Relaxed structures from a DFT study of an adatom of C on free-standing monolayer InSe

They can include metastable forms and reference structures, such as a clean host or a free molecule. Learned potentials proposed many of the starting structures, and made any amorphous part.

A slab (CIn72Se72, charge +2), relaxed in r2SCAN+rVV10:
145
Lattice="24.0428 0 0 -12.0214 20.8217 0 0 0 21" pbc="T T F"
Se 12.018 16.093 7.421
Se 0.002 2.416 7.481
Se 9.993 12.67 7.539
Se 14.05 12.672 7.54
Se -7.974 16.157 7.523
Se 7.982 16.159 7.533
Se -9.971 19.604 7.49
Se 9.974 19.6 7.474
Se 4.016 2.309 7.597
Se 8.016 2.302 7.623
Se 12.021 2.3 7.627
Se 16.026 2.303 7.617
Se 20.029 2.315 7.588
Se -2.007 5.824 7.56
Se 2.009 5.822 7.564
Se 6.004 5.766 7.601
Se 10.015 5.759 7.604
Se 14.028 5.76 7.602
Se 18.04 5.768 7.596
Se 7.998 9.223 7.578
Se 12.022 9.217 7.571
Se 16.045 9.224 7.576
Se -4.003 9.263 7.582
Se 0.001 9.28 7.582
Se 4.006 9.263 7.585
Se -5.994 12.712 7.576
Se -1.999 12.738 7.59
Se 2.001 12.737 7.591
Se 5.998 12.713 7.578
Se -3.997 16.198 7.594
Se 0.001 16.207 7.612
Se 3.998 16.197 7.592
Se -6.007 19.666 7.636
Se -2.008 19.668 7.632
Se 2.006 19.667 7.63
Se 6.001 19.662 7.625
In -0.004 0.017 8.463
In 10.044 17.245 8.712
In 14.003 17.236 8.699
In -2.02 3.526 8.811
In 2.024 3.524 8.817
In 0.001 6.976 8.848
In 10.013 10.362 8.842
In 14.031 10.363 8.841
In 8.012 13.841 8.834
In 12.021 13.794 8.775
In 16.034 13.843 8.83
In -8.037 20.809 8.81
In 8.038 20.808 8.782
In 8.032 0.007 8.915
In 16.01 0.008 8.908
In 6.031 3.475 8.89
In 10.024 3.465 8.901
In 14.018 3.465 8.898
In 18.011 3.476 8.883
In 8.017 6.925 8.874
In 12.022 6.918 8.873
In 16.027 6.926 8.871
In -4.016 6.963 8.861
In 4.018 6.963 8.865
In -2.005 10.427 8.865
In 2.007 10.426 8.867
In 6.015 10.403 8.863
In 18.03 10.402 8.861
In -4.003 13.877 8.867
In 0.001 13.887 8.878
In 4.005 13.877 8.868
In -6.005 17.319 8.858
In -2.001 17.347 8.896
In 2.003 17.346 8.894
In 6.005 17.319 8.857
In -0.001 20.818 8.912
In -0.01 0.371 11.238
In 13.935 17.138 11.473
In 10.118 17.165 11.489
In 4.119 0.135 11.621
In 19.913 0.137 11.591
In -2.034 3.583 11.596
In 2.037 3.58 11.601
In -4.021 6.983 11.647
In 0.001 6.996 11.635
In 10.01 10.356 11.629
In 14.035 10.356 11.628
In 18.022 10.418 11.648
In 12.021 13.732 11.565
In 8.03 13.861 11.624
In 16.019 13.859 11.621
In -6.03 17.339 11.638
In 6.033 17.339 11.636
In 8.024 0.011 11.704
In 16.02 0.013 11.697
In 6.037 3.497 11.681
In 10.023 3.466 11.689
In 14.02 3.467 11.687
In 18.006 3.497 11.673
In 8.019 6.931 11.662
In 12.022 6.92 11.661
In 16.025 6.931 11.659
In 4.024 6.983 11.651
In -2.008 10.438 11.652
In 2.011 10.438 11.653
In 6.023 10.42 11.651
In -4.012 13.89 11.654
In 0.002 13.892 11.665
In 4.016 13.89 11.655
In -2.01 17.349 11.682
In 2.013 17.348 11.68
In 0.001 20.818 11.701
Se -0.001 2.395 12.849
Se -10.345 19.537 12.812
Se 20.079 2.345 12.938
Se -2.001 5.829 12.923
Se 2.001 5.83 12.925
Se 5.998 5.794 12.948
Se 14.03 5.78 12.95
Se 18.047 5.792 12.943
Se 8.01 9.242 12.933
Se 12.023 9.24 12.92
Se 16.036 9.241 12.931
Se -4.012 9.28 12.933
Se 0.001 9.284 12.929
Se 4.014 9.282 12.935
Se -6.029 12.741 12.921
Se -2.011 12.745 12.938
Se 2.014 12.745 12.938
Se 6.033 12.744 12.922
Se 10.016 12.681 12.894
Se 14.03 12.682 12.89
Se 12.025 16.04 12.877
Se -8.089 16.224 12.874
Se -4.044 16.208 12.94
Se 4.047 16.209 12.94
Se 8.094 16.229 12.87
Se 10.373 19.54 12.865
Se -6.079 19.661 12.944
Se 6.086 19.665 12.936
Se 8.003 2.318 12.977
Se 12.023 2.309 12.972
Se 16.042 2.318 12.972
Se 3.965 2.353 12.952
Se 10.015 5.78 12.951
Se 0.002 16.202 12.953
Se -2.017 19.658 12.975
Se 2.022 19.659 12.972
C 12.045 20.197 13.579

A slab (CIn72Se72, charge +2), relaxed in r2SCAN+rVV10:
145
Lattice="24.0428 0 0 -12.0214 20.8217 0 0 0 21" pbc="T T F"
Se 12.019 16.095 7.422
Se 0 2.419 7.482
Se 9.992 12.672 7.543
Se 14.049 12.673 7.544
Se -7.977 16.158 7.529
Se 7.978 16.16 7.533
Se -9.972 19.604 7.483
Se 9.971 19.603 7.477
Se 4.015 2.313 7.596
Se 8.016 2.305 7.624
Se 12.02 2.302 7.631
Se 16.024 2.305 7.622
Se 20.026 2.315 7.592
Se -2.009 5.826 7.563
Se 2.008 5.825 7.565
Se 6.003 5.769 7.603
Se 10.014 5.762 7.607
Se 14.027 5.762 7.607
Se 18.038 5.77 7.601
Se 7.997 9.225 7.581
Se 12.021 9.219 7.576
Se 16.044 9.226 7.581
Se -4.005 9.266 7.587
Se -0.001 9.282 7.584
Se 4.004 9.265 7.587
Se -5.996 12.714 7.581
Se -2 12.74 7.594
Se 1.999 12.74 7.594
Se 5.995 12.715 7.581
Se -3.998 16.2 7.597
Se -0.001 16.209 7.616
Se 3.997 16.199 7.596
Se -6.005 19.667 7.635
Se -2.008 19.67 7.636
Se 2.005 19.669 7.635
Se 6.001 19.665 7.631
In -0.002 0.019 8.46
In 10.042 17.245 8.708
In 14.001 17.241 8.703
In -2.023 3.527 8.814
In 2.022 3.527 8.816
In -0.001 6.978 8.849
In 10.012 10.364 8.846
In 14.03 10.365 8.846
In 8.01 13.844 8.836
In 12.02 13.797 8.779
In 16.032 13.844 8.835
In -8.039 20.811 8.802
In 8.038 20.81 8.79
In 8.032 0.01 8.917
In 12.02 -0.001 8.917
In 16.009 0.01 8.914
In 6.031 3.478 8.891
In 10.023 3.467 8.904
In 14.017 3.467 8.903
In 18.01 3.478 8.887
In 8.016 6.927 8.877
In 12.021 6.92 8.877
In 16.025 6.928 8.876
In -4.017 6.965 8.865
In 4.016 6.965 8.866
In -2.007 10.429 8.869
In 2.005 10.429 8.869
In 6.013 10.405 8.866
In 18.029 10.404 8.866
In -4.005 13.879 8.872
In -0.001 13.889 8.882
In 4.004 13.879 8.872
In -6.006 17.321 8.861
In -2.003 17.349 8.9
In 2.002 17.349 8.899
In 6.004 17.321 8.86
In -0.008 0.373 11.235
In 13.931 17.146 11.477
In 10.114 17.16 11.485
In 4.121 0.137 11.613
In 19.915 0.138 11.601
In -2.037 3.584 11.598
In 2.035 3.582 11.6
In -0.001 6.997 11.636
In 10.009 10.359 11.633
In 14.033 10.359 11.633
In 12.02 13.736 11.569
In 8.027 13.863 11.626
In 16.016 13.862 11.626
In -6.032 17.341 11.641
In 6.031 17.341 11.639
In 8.022 0.014 11.705
In 12.021 -0.001 11.706
In 16.019 0.015 11.703
In 6.036 3.499 11.681
In 10.022 3.469 11.693
In 14.019 3.469 11.692
In 18.005 3.499 11.678
In 8.017 6.933 11.665
In 12.021 6.922 11.665
In 16.024 6.933 11.664
In -4.023 6.985 11.651
In 4.022 6.985 11.653
In -2.01 10.44 11.656
In 2.009 10.44 11.656
In 6.022 10.422 11.654
In 18.02 10.421 11.653
In -4.015 13.892 11.659
In 0 13.894 11.669
In 4.014 13.892 11.658
In -2.012 17.35 11.686
In 2.011 17.35 11.685
Se -0.002 2.396 12.849
Se -10.355 19.541 12.824
Se 10.363 19.544 12.85
Se 20.078 2.349 12.944
Se 3.963 2.353 12.95
Se -2.002 5.83 12.925
Se 2 5.831 12.926
Se 5.996 5.795 12.949
Se 18.046 5.794 12.948
Se 8.008 9.244 12.936
Se 12.021 9.242 12.925
Se 16.034 9.243 12.936
Se -4.013 9.282 12.937
Se -0.001 9.285 12.931
Se 4.012 9.283 12.937
Se -6.032 12.744 12.926
Se -2.013 12.747 12.942
Se 2.012 12.747 12.942
Se 6.031 12.746 12.926
Se 10.014 12.684 12.896
Se 14.028 12.685 12.895
Se 12.022 16.046 12.88
Se -8.092 16.228 12.876
Se -4.046 16.21 12.944
Se 4.046 16.211 12.944
Se 8.092 16.23 12.874
Se -6.083 19.664 12.944
Se 6.084 19.666 12.941
Se 8.001 2.32 12.979
Se 12.021 2.311 12.977
Se 16.041 2.32 12.977
Se 10.013 5.783 12.955
Se 14.028 5.782 12.954
Se 0 16.204 12.958
Se -2.02 19.66 12.979
Se 2.02 19.661 12.977
C 12.031 20.204 13.578

A slab (CIn72Se72, charge +2, net moment 2 μB), relaxed in r2SCAN+rVV10:
145
Lattice="24.0428 0 0 -12.0214 20.8217 0 0 0 21" pbc="T T F"
Se 10.06 19.643 7.249
Se 0.009 2.333 7.333
Se -7.991 16.185 7.344
Se 8.004 16.181 7.333
Se 12.049 16.172 7.319
Se -9.984 19.656 7.319
Se 4.007 2.314 7.372
Se 8.016 2.305 7.406
Se 12.032 2.308 7.402
Se 16.027 2.317 7.379
Se 20.039 2.332 7.399
Se -1.998 5.787 7.371
Se 2.005 5.78 7.384
Se 6.002 5.784 7.428
Se 10.026 5.783 7.447
Se 14.036 5.782 7.398
Se 18.034 5.775 7.387
Se -4.004 9.239 7.408
Se 0.017 9.246 7.392
Se 16.029 9.244 7.379
Se 4.012 9.255 7.386
Se 8.013 9.267 7.423
Se 12.03 9.26 7.397
Se -6.007 12.713 7.404
Se -1.988 12.72 7.441
Se 2.021 12.72 7.392
Se 6.017 12.729 7.384
Se 10.019 12.726 7.369
Se 14.033 12.714 7.359
Se -3.992 16.203 7.399
Se 0.017 16.204 7.403
Se 4.009 16.192 7.371
Se -5.997 19.666 7.359
Se -1.992 19.671 7.377
Se 2.014 19.67 7.388
Se 5.998 19.656 7.399
In 0.027 0 8.539
In 10.035 17.33 8.537
In 8.086 20.782 8.486
In -1.971 3.485 8.642
In 12.034 13.873 8.629
In 16.018 13.885 8.641
In -9.999 17.343 8.596
In 6.017 17.319 8.643
In -6.014 17.361 8.642
In -7.999 20.816 8.63
In 16.014 0.021 8.667
In 10.025 3.447 8.671
In 2.007 3.467 8.651
In 6.003 3.454 8.664
In 14.029 3.473 8.672
In 18.009 3.476 8.667
In 0.005 6.932 8.663
In 16.038 6.943 8.671
In 20.041 6.918 8.665
In 3.986 6.953 8.673
In 8.007 6.951 8.67
In 12.05 6.955 8.672
In -1.989 10.382 8.663
In 2.016 10.408 8.67
In 5.995 10.427 8.673
In 10.033 10.428 8.663
In 14.041 10.417 8.662
In 18.024 10.393 8.662
In -4.012 13.89 8.654
In 0.036 13.89 8.664
In 4.02 13.886 8.663
In 8.023 13.882 8.65
In -1.989 17.369 8.663
In 2.026 17.36 8.665
In -4.001 20.802 8.663
In 0.005 20.813 8.671
In 19.902 0.08 11.308
In 10.044 17.38 11.324
In 12.008 20.79 11.326
In 1.984 3.439 11.441
In -1.98 3.479 11.423
In 0.001 6.925 11.45
In 14.034 10.429 11.449
In 18.021 10.396 11.45
In -4.016 13.892 11.448
In 4.024 13.893 11.45
In 8.036 13.916 11.441
In 12.021 13.888 11.416
In 16.012 13.89 11.428
In -9.998 17.343 11.379
In 6.019 17.332 11.423
In -6.021 17.363 11.428
In -1.993 17.37 11.45
In -8.021 20.818 11.417
In -4.016 20.802 11.449
In 15.99 0.029 11.453
In 10.019 3.447 11.461
In 5.994 3.451 11.453
In 14.022 3.477 11.462
In 17.991 3.492 11.453
In 3.978 6.945 11.461
In 16.033 6.95 11.458
In 20.041 6.917 11.451
In 8.003 6.953 11.465
In 12.046 6.96 11.46
In -1.99 10.382 11.454
In 2.015 10.409 11.456
In 5.998 10.437 11.461
In 10.03 10.437 11.452
In 0.036 13.891 11.454
In 2.027 17.361 11.451
In -0.005 20.814 11.459
C 10.304 19.5 12.224
Se -0.033 2.232 12.69
Se 3.987 2.292 12.717
Se 8.003 2.3 12.715
Se 12.026 2.307 12.732
Se 20.041 2.298 12.684
Se 1.988 5.748 12.727
Se -2 5.761 12.732
Se 5.997 5.777 12.702
Se 10.023 5.785 12.686
Se 14.033 5.788 12.736
Se 18.035 5.781 12.742
Se -4.007 9.24 12.708
Se 0.014 9.239 12.727
Se 4.011 9.256 12.743
Se 8.017 9.275 12.706
Se 12.028 9.274 12.724
Se 16.023 9.259 12.74
Se -6.022 12.726 12.692
Se -1.994 12.723 12.672
Se 2.026 12.726 12.728
Se 14.015 12.749 12.718
Se 6.037 12.759 12.727
Se 10.028 12.754 12.719
Se -8.025 16.204 12.7
Se -4.011 16.209 12.698
Se 0.015 16.207 12.714
Se 4.032 16.208 12.732
Se 12.008 16.242 12.653
Se 8.073 16.268 12.689
Se -10.067 19.656 12.654
Se -6.037 19.664 12.72
Se -2.008 19.669 12.743
Se 2.009 19.667 12.743
Se 6.028 19.674 12.685
Se 16.023 2.32 12.753
Se 9.58 19.907 13.751

A slab (CIn72Se72), relaxed in r2SCAN+rVV10:
145
Lattice="24.0428 0 0 -12.0214 20.8217 0 0 0 21" pbc="T T F"
Se 4.044 2.305 7.225
Se 2.011 5.801 7.246
Se -9.993 19.635 7.225
Se 10.006 19.647 7.245
Se 0.058 2.279 7.258
Se 8.038 2.309 7.285
Se 12.04 2.31 7.309
Se 16.055 2.311 7.321
Se 6.019 5.785 7.294
Se 10.027 5.781 7.306
Se 14.035 5.779 7.32
Se 18.041 5.777 7.313
Se -3.993 9.23 7.324
Se 0.005 9.245 7.313
Se 12.028 9.249 7.314
Se 16.037 9.246 7.321
Se 4.014 9.253 7.313
Se 8.02 9.252 7.309
Se -5.999 12.707 7.311
Se -1.995 12.709 7.316
Se 2.011 12.719 7.31
Se 6.018 12.719 7.313
Se 10.022 12.718 7.309
Se 14.031 12.715 7.307
Se -7.999 16.174 7.286
Se -3.992 16.18 7.296
Se 0.012 16.186 7.308
Se 4.014 16.188 7.309
Se 8.017 16.187 7.312
Se 12.024 16.184 7.294
Se -5.988 19.65 7.267
Se -1.985 19.656 7.295
Se 2.02 19.662 7.313
Se 6.02 19.663 7.311
Se 20.083 2.314 7.425
Se -1.982 5.741 7.425
In 2.069 3.484 8.531
In 6.019 3.456 8.545
In -10.003 17.349 8.546
In -8.009 20.817 8.511
In 12.041 20.756 8.531
In -1.869 3.391 8.599
In 10.028 3.465 8.577
In 14.039 3.463 8.591
In 18.031 3.485 8.618
In 0.06 6.943 8.604
In 4.004 6.927 8.568
In 8.018 6.935 8.578
In 12.025 6.936 8.588
In 16.037 6.934 8.596
In 20.021 6.932 8.619
In -5.998 10.4 8.593
In -1.993 10.399 8.597
In 2.01 10.407 8.586
In 6.017 10.405 8.589
In 10.022 10.407 8.588
In 14.029 10.408 8.589
In -8.006 13.872 8.579
In -3.999 13.874 8.583
In 0.008 13.874 8.586
In 4.014 13.875 8.586
In 8.021 13.876 8.589
In 12.027 13.878 8.579
In -6.001 17.345 8.557
In -1.995 17.345 8.575
In 2.012 17.345 8.585
In 6.016 17.345 8.585
In 10.027 17.359 8.567
In -3.998 20.814 8.556
In 0.009 20.816 8.58
In 4.021 20.816 8.594
In 8.041 20.766 8.602
In 3.999 0.003 11.297
In -0.023 0.121 11.305
In 1.887 3.427 11.305
In 5.976 3.458 11.331
In -10.026 17.385 11.331
In -6.012 17.354 11.342
In -4.012 20.819 11.341
In -1.927 3.424 11.446
In 10.006 3.465 11.362
In 14.025 3.464 11.377
In 18.021 3.486 11.394
In 0.035 6.943 11.386
In 3.971 6.889 11.357
In 8.005 6.932 11.363
In 12.016 6.937 11.373
In 16.028 6.939 11.384
In 20.015 6.94 11.395
In -6.007 10.412 11.38
In -1.998 10.405 11.382
In 2.007 10.404 11.372
In 6.008 10.397 11.374
In 10.016 10.41 11.373
In 14.024 10.415 11.374
In -8.017 13.892 11.364
In -4.005 13.882 11.367
In 0.006 13.876 11.371
In 4.013 13.876 11.371
In 8.023 13.888 11.373
In 12.023 13.89 11.363
In -2.003 17.349 11.36
In 2.009 17.347 11.37
In 6.017 17.35 11.37
In 10.043 17.406 11.356
In -0.001 20.817 11.365
In 4.014 20.818 11.379
In 8.028 20.787 11.384
C 0.222 2.184 12.145
Se 3.948 2.31 12.57
Se 7.988 2.309 12.616
Se 12.013 2.309 12.64
Se 20.041 2.304 12.634
Se -1.995 5.781 12.635
Se 5.999 5.763 12.621
Se 10.01 5.777 12.641
Se 14.021 5.78 12.649
Se 4.001 9.218 12.629
Se 8.015 9.244 12.646
Se 12.022 9.252 12.647
Se -6.013 12.732 12.643
Se -2.002 12.724 12.646
Se 2.01 12.719 12.647
Se 6.017 12.719 12.643
Se 10.025 12.727 12.645
Se 14.025 12.732 12.642
Se -8.025 16.217 12.617
Se -4.013 16.2 12.632
Se 0 16.193 12.641
Se 4.014 16.19 12.646
Se 8.041 16.216 12.628
Se 12.032 16.213 12.621
Se -10.047 19.716 12.57
Se -6.029 19.674 12.601
Se -2.012 19.665 12.63
Se 2.003 19.662 12.644
Se 16.029 2.308 12.661
Se 1.984 5.717 12.653
Se 18.022 5.787 12.686
Se -4.003 9.254 12.664
Se 0.005 9.253 12.662
Se 16.028 9.257 12.651
Se 6.013 19.659 12.66
Se 10.064 19.713 12.652
Se -0.469 2.584 13.775

A slab (CIn72Se72), relaxed in r2SCAN+rVV10:
145
Lattice="24.0428 0 0 -12.0214 20.8217 0 0 0 21" pbc="T T F"
Se 0.053 2.346 7.241
Se 4.075 2.29 7.153
Se 2.005 5.839 7.187
Se -5.953 19.634 7.247
Se -9.956 19.654 7.2
Se 8.057 2.303 7.251
Se 12.032 2.308 7.284
Se 16.019 2.307 7.288
Se 6.019 5.8 7.275
Se 10.021 5.802 7.292
Se 14.024 5.801 7.316
Se 18.034 5.815 7.306
Se 0 9.238 7.331
Se 4.024 9.265 7.335
Se 8.02 9.28 7.328
Se 12.018 9.282 7.327
Se 16.026 9.274 7.333
Se -5.995 12.704 7.334
Se -1.986 12.691 7.341
Se 2.021 12.713 7.338
Se 14.022 12.746 7.336
Se -7.985 16.176 7.295
Se -3.971 16.16 7.305
Se 0.028 16.17 7.33
Se 4.029 16.189 7.347
Se 12.023 16.218 7.338
Se -1.965 19.637 7.285
Se 2.029 19.652 7.328
Se 10.034 19.707 7.303
Se -3.994 9.215 7.366
Se 6.033 12.742 7.362
Se 10.022 12.753 7.353
Se 8.042 16.231 7.405
Se 6.031 19.675 7.377
Se 20.082 2.324 7.529
Se -1.998 5.701 7.459
In 0.097 0.018 8.532
In 4.056 0.012 8.487
In 6.021 3.45 8.493
In 2.132 3.527 8.509
In -9.973 17.389 8.543
In -3.976 20.814 8.534
In 12.031 0 8.571
In 16.027 0.018 8.608
In 10.025 3.476 8.551
In 14.016 3.475 8.569
In 17.972 3.515 8.58
In 0.057 6.918 8.594
In 3.985 6.913 8.551
In 8.008 6.946 8.571
In 12.01 6.958 8.584
In 16.024 6.957 8.596
In -6 10.398 8.619
In -1.988 10.384 8.628
In 2.007 10.394 8.605
In 6.016 10.415 8.622
In 10.016 10.43 8.614
In 14.021 10.432 8.607
In -7.995 13.883 8.599
In -3.987 13.862 8.603
In 0.014 13.859 8.613
In 4.013 13.874 8.625
In 8.028 13.898 8.647
In 12.029 13.909 8.62
In -5.976 17.345 8.556
In -1.983 17.336 8.584
In 2.016 17.341 8.612
In 6.003 17.358 8.644
In 10.063 17.432 8.608
In -1.829 3.377 8.712
In 20.03 6.909 8.654
In 8.059 20.772 8.656
In 0.441 0.619 11.228
In 1.859 3.151 11.271
In 6.006 3.452 11.278
In 9.995 3.478 11.334
In 17.828 3.559 11.338
In 3.927 6.804 11.343
In -5.977 17.339 11.341
In -9.987 17.429 11.324
In -7.919 20.813 11.286
In -3.979 20.818 11.32
In 12.002 0.001 11.356
In 15.957 0.025 11.394
In 19.869 0.008 11.439
In 13.958 3.485 11.355
In 0.021 6.862 11.38
In 7.988 6.943 11.356
In 20.005 6.897 11.435
In 11.988 6.965 11.367
In 15.993 6.977 11.384
In -6.007 10.404 11.404
In -1.988 10.36 11.412
In 1.999 10.362 11.39
In 5.989 10.38 11.407
In 10.004 10.436 11.401
In 14.009 10.444 11.392
In 0.01 13.846 11.398
In -8.003 13.901 11.383
In -3.987 13.855 11.387
In 4.003 13.857 11.41
In 8.024 13.909 11.43
In 12.026 13.927 11.405
In -1.991 17.334 11.369
In 2.003 17.332 11.397
In 5.985 17.351 11.425
In 10.099 17.462 11.403
In -1.928 3.375 11.565
Se 4.044 2.29 12.557
Se 8.006 2.307 12.59
Se 11.978 2.314 12.632
Se 19.822 2.371 12.565
Se 1.941 5.521 12.574
Se 5.993 5.744 12.597
Se 9.994 5.784 12.628
Se 13.988 5.797 12.635
Se 3.984 9.149 12.629
Se -8.005 16.232 12.62
Se -3.992 16.176 12.643
Se -5.959 19.649 12.606
Se -9.971 19.748 12.555
Se -2.002 19.653 12.631
C 22.872 0.364 12.713
Se 15.927 2.33 12.678
Se -2 5.751 12.705
Se 17.962 5.806 12.703
Se -4.01 9.226 12.686
Se 0.014 9.178 12.672
Se 8.011 9.244 12.664
Se 12.01 9.271 12.661
Se 16.006 9.279 12.67
Se -6.006 12.726 12.664
Se -1.993 12.686 12.672
Se 2.008 12.678 12.675
Se 6.016 12.714 12.681
Se 10.033 12.753 12.689
Se 14.028 12.759 12.668
Se 0.001 16.169 12.661
Se 3.998 16.172 12.694
Se 8.065 16.276 12.659
Se 12.073 16.266 12.658
Se 1.963 19.656 12.659
Se 5.897 19.658 12.728
Se 9.776 19.653 13.052
Se 22.626 1.746 13.847

A slab (CIn72Se72), relaxed in r2SCAN+rVV10:
145
Lattice="24.0428 0 0 -12.0214 20.8217 0 0 0 21" pbc="T T F"
Se 8.033 2.322 7.448
Se 6.027 5.797 7.449
Se 4.008 9.262 7.446
Se -1.997 19.661 7.443
Se 2.004 19.656 7.448
Se 4.03 2.328 7.455
Se 12.039 2.319 7.451
Se 16.045 2.316 7.462
Se 20.057 2.307 7.515
Se -1.997 5.765 7.486
Se 2.01 5.793 7.46
Se 10.036 5.796 7.452
Se 14.04 5.789 7.467
Se 18.041 5.77 7.485
Se -4.012 9.244 7.472
Se -0.008 9.241 7.471
Se 8.027 9.268 7.454
Se 12.032 9.266 7.469
Se 16.027 9.255 7.481
Se -6.022 12.725 7.473
Se -2.017 12.716 7.465
Se 1.991 12.716 7.458
Se 6.005 12.731 7.451
Se 10.028 12.74 7.467
Se 14.016 12.741 7.488
Se -8.027 16.21 7.486
Se -4.021 16.194 7.471
Se -0.013 16.186 7.457
Se 3.994 16.187 7.463
Se 7.999 16.208 7.483
Se 12.025 16.219 7.522
Se 6.011 19.645 7.477
Se -5.999 19.665 7.457
Se 10.101 19.716 7.522
Se 0.024 2.281 7.56
Se -10.033 19.702 7.561
In 4.046 0.026 8.749
In 8.029 0.007 8.722
In 12.022 0.002 8.719
In 16.019 0.001 8.725
In 6.033 3.484 8.728
In 10.034 3.48 8.724
In 14.037 3.473 8.736
In 4.02 6.949 8.724
In 12.034 6.949 8.738
In 8.03 6.951 8.725
In -6.009 10.412 8.749
In -2.009 10.404 8.745
In 2 10.402 8.734
In 6.012 10.412 8.722
In 10.026 10.422 8.739
In -4.015 13.879 8.745
In -0.012 13.874 8.735
In 3.994 13.87 8.733
In 8.011 13.874 8.73
In 1.986 17.346 8.731
In -2.013 17.354 8.732
In 10.003 17.392 8.726
In 8.034 20.792 8.724
In -1.978 3.47 8.795
In 2.043 3.489 8.752
In 18.037 3.461 8.769
In -3.998 6.933 8.755
In 0.006 6.93 8.755
In 16.04 6.939 8.755
In 14.029 10.423 8.756
In -8.016 13.893 8.756
In 12.016 13.892 8.774
In 5.982 17.337 8.763
In -10.003 17.375 8.797
In -6.015 17.362 8.755
In 0.035 0.02 8.959
In 4.095 0.033 11.526
In 8.048 0.009 11.506
In 12.012 0.003 11.503
In 15.969 0.002 11.507
In 2.073 3.523 11.53
In 6.045 3.49 11.513
In 10.039 3.483 11.508
In 14.039 3.474 11.521
In -3.999 6.93 11.539
In 0.004 6.923 11.543
In 16.046 6.929 11.54
In 4.031 6.963 11.508
In 8.036 6.953 11.51
In 12.037 6.95 11.523
In -6.01 10.41 11.534
In -2.012 10.401 11.529
In 1.995 10.394 11.519
In 6.008 10.402 11.506
In 10.028 10.423 11.525
In 14.024 10.432 11.542
In 7.987 13.832 11.512
In -8.018 13.892 11.54
In -4.019 13.877 11.529
In -0.02 13.869 11.52
In 3.978 13.853 11.517
In 1.965 17.341 11.516
In 5.932 17.309 11.549
In -6.021 17.363 11.542
In -2.021 17.352 11.517
In 9.834 17.363 11.518
In 7.93 20.65 11.515
In -1.965 3.445 11.574
In 18.066 3.42 11.553
In 11.996 13.937 11.558
In -10.014 17.397 11.576
In 0.084 0.042 11.786
Se 20.071 2.184 12.775
Se 4.062 2.343 12.81
Se 8.045 2.323 12.783
Se 12.033 2.313 12.785
Se 16.028 2.298 12.807
Se 18.048 5.75 12.811
Se -2.008 5.778 12.824
Se 2.045 5.832 12.811
Se 6.034 5.805 12.785
Se 10.033 5.793 12.791
Se 14.031 5.782 12.804
Se -4.013 9.246 12.81
Se -0.007 9.247 12.801
Se 4.013 9.265 12.795
Se 8.02 9.265 12.787
Se 12.024 9.261 12.806
Se 16.027 9.253 12.806
Se -6.018 12.721 12.811
Se -2.017 12.716 12.802
Se 1.979 12.705 12.796
Se 5.984 12.703 12.796
Se 10.004 12.733 12.811
Se 14.006 12.756 12.813
Se 7.917 16.116 12.83
Se -8.017 16.192 12.826
Se -4.015 16.191 12.8
Se -0.029 16.182 12.795
Se 3.938 16.155 12.812
Se 11.931 16.293 12.781
Se 5.886 19.623 12.829
Se -5.943 19.677 12.81
Se -1.99 19.665 12.793
Se 1.97 19.653 12.793
Se 0.095 2.467 12.88
Se -9.825 19.67 12.878
Se 9.442 19.341 13.474
C 11.009 20.213 13.557
